Relaxed structures from a DFT study of gaseous Ag(C2H4); name: (ethylene)silver

They can include metastable forms and fragments. An ion may have rearranged or come apart. Learned potentials proposed many of the starting structures.

The neutral form of Ag(C2H4) (1 Ag, 2 C and 4 H atoms, doublet), relaxed in ωB97X-D3(BJ):
7
pbc="F F F"
Ag -1.388 -1.748 -0.789
C 0.497 -0.127 0.575
C -0.039 0.704 -0.315
H 0.073 -0.248 1.567
H 1.386 -0.707 0.348
H 0.39 0.831 -1.303
H -0.919 1.295 -0.083

The cation of Ag(C2H4) (1 Ag, 2 C and 4 H atoms, charge +1, singlet), relaxed in ωB97X-D3(BJ):
7
pbc="F F F"
Ag 0.438 1.928 -0.133
C -0.276 -0.181 0.656
C 0.152 -0.365 -0.619
H -1.325 -0.004 0.876
H 0.387 -0.35 1.501
H 1.168 -0.687 -0.828
H -0.544 -0.341 -1.453

The anion of Ag(C2H4) (1 Ag, 2 C and 4 H atoms, charge -1, singlet), relaxed in ωB97X-D3(BJ):
7
pbc="F F F"
Ag -0.683 -2.939 -1.745
C -0.2 0.842 -0.174
C 0.43 0.147 0.761
H -0.296 1.924 -0.118
H -0.641 0.333 -1.027
H 0.509 -0.933 0.676
H 0.881 0.626 1.628
